Relaxed crystal structures

CuIn2Sn2 (P4bm), relaxed in r2SCAN:
{"group": "P4bm", "cell": {"a": 6.217, "c": 6.082}, "sites": [["Cu", "2a", 0, 0, 0], ["In", "4c", 0.3115, 0.8115, 0.261], ["Sn", "4c", 0.318, 0.818, 0.7481]]}

CuTl2Pb2 (P4bm), relaxed in r2SCAN:
{"group": "P4bm", "cell": {"a": 6.606, "c": 6.129}, "sites": [["Cu", "2a", 0, 0, 0], ["Tl", "4c", 0.1789, 0.6789, 0.2574], ["Pb", "4c", 0.3187, 0.8187, 0.7518]]}

AgTl2Pb2 (P4bm), no spin, relaxed in r2SCAN:
{"group": "P4bm", "cell": {"a": 6.787, "c": 6.216}, "sites": [["Ag", "2a", 0, 0, 0], ["Tl", "4c", 0.1714, 0.6714, 0.2647], ["Pb", "4c", 0.3263, 0.8263, 0.7375]]}

CuPb2Bi2 (P4bm), relaxed in r2SCAN:
{"group": "P4bm", "cell": {"a": 6.726, "c": 6.148}, "sites": [["Cu", "2a", 0, 0, 0], ["Bi", "4c", 0.1711, 0.6711, 0.2302], ["Pb", "4c", 0.3131, 0.8131, 0.7254]]}

CuPb2Bi2 (P4/mnc), no spin, relaxed in r2SCAN:
{"group": "P4/mnc", "cell": {"a": 6.815, "c": 11.995}, "sites": [["Cu", "4e", 0, 0, 0.1061], ["Pb", "8g", 0.1844, 0.6844, 0.25], ["Bi", "8h", 0.1746, 0.3405, 0]]}

CuInPb2 (I4/mcm), relaxed in r2SCAN:
{"group": "I4/mcm", "cell": {"a": 6.637, "c": 17.765}, "sites": [["Cu", "8f", 0, 0, 0.0712], ["In", "8h", 0.1593, 0.6593, 0], ["Pb", "16l", 0.3176, 0.8176, 0.1642]]}

Cu2GaBi2 (I4/mmm), relaxed in r2SCAN:
{"group": "I4/mmm", "cell": {"a": 3.351, "c": 19.006}, "sites": [["Ga", "2a", 0, 0, 0], ["Cu", "4e", 0, 0, 0.4359], ["Bi", "4e", 0, 0, 0.1562]]}

CuGaPb2 (I4/mcm), relaxed in r2SCAN:
{"group": "I4/mcm", "cell": {"a": 6.439, "c": 17.517}, "sites": [["Cu", "8f", 0, 0, 0.0673], ["Ga", "8h", 0.1473, 0.6473, 0], ["Pb", "16l", 0.3156, 0.8156, 0.1602]]}

CuPb2Sn (I4/mcm), relaxed in r2SCAN:
{"group": "I4/mcm", "cell": {"a": 6.609, "c": 18.267}, "sites": [["Cu", "8f", 0, 0, 0.0698], ["Sn", "8h", 0.1597, 0.6597, 0], ["Pb", "16l", 0.3126, 0.8126, 0.1642]]}

CuGaPb2 (I4/mcm), relaxed in r2SCAN:
{"group": "I4/mcm", "cell": {"a": 6.335, "c": 18.392}, "sites": [["Cu", "8f", 0, 0, 0.0645], ["Ga", "8h", 0.148, 0.648, 0], ["Pb", "16l", 0.1937, 0.6937, 0.1621]]}

Cu2InGaPb4 (Ima2), relaxed in r2SCAN:
{"group": "Ima2", "cell": {"a": 17.847, "b": 6.544, "c": 6.472}, "sites": [["Cu", "8c", 0.3181, 0.0144, 0.996], ["Ga", "4b", 0.25, 0.1679, 0.6696], ["In", "4b", 0.25, 0.858, 0.3647], ["Pb", "8c", 0.4132, 0.3145, 0.8068], ["Pb", "8c", 0.4115, 0.6847, 0.1872]]}

CuHg2Ga (I4/mcm), relaxed in r2SCAN:
{"group": "I4/mcm", "cell": {"a": 6.074, "c": 17.248}, "sites": [["Cu", "8f", 0, 0, 0.0696], ["Ga", "8h", 0.1542, 0.6542, 0], ["Hg", "16l", 0.2289, 0.7289, 0.1679]]}

CuInPb2 (P4/nmm), relaxed in r2SCAN:
{"group": "P4/nmm", "origin": 2, "cell": {"a": 3.457, "c": 16.718}, "sites": [["Cu", "2a", 0.75, 0.25, 0], ["In", "2c", 0.25, 0.25, 0.1286], ["Pb", "2c", 0.25, 0.25, 0.7322], ["Pb", "2c", 0.25, 0.25, 0.4238]]}

CuInPb2 (Cmcm), relaxed in r2SCAN:
{"group": "Cmcm", "cell": {"a": 3.501, "b": 65.782, "c": 3.483}, "sites": [["Cu", "4c", 0, 0.0141, 0.25], ["Cu", "4c", 0, 0.486, 0.25], ["In", "4c", 0, 0.9537, 0.25], ["Pb", "4c", 0, 0.5813, 0.25], ["Pb", "4c", 0, 0.88, 0.25], ["In", "4c", 0, 0.656, 0.25], ["Pb", "4c", 0, 0.8076, 0.25], ["Pb", "4c", 0, 0.7308, 0.25]]}

CuInPb2 (Ccce), relaxed in r2SCAN:
{"group": "Ccce", "origin": 1, "cell": {"a": 6.486, "b": 18.968, "c": 6.508}, "sites": [["Cu", "8f", 0, 0.1697, 0], ["In", "8h", 0.25, 0.25, 0.2471], ["Pb", "16i", 0.1871, 0.0818, 0.3127]]}
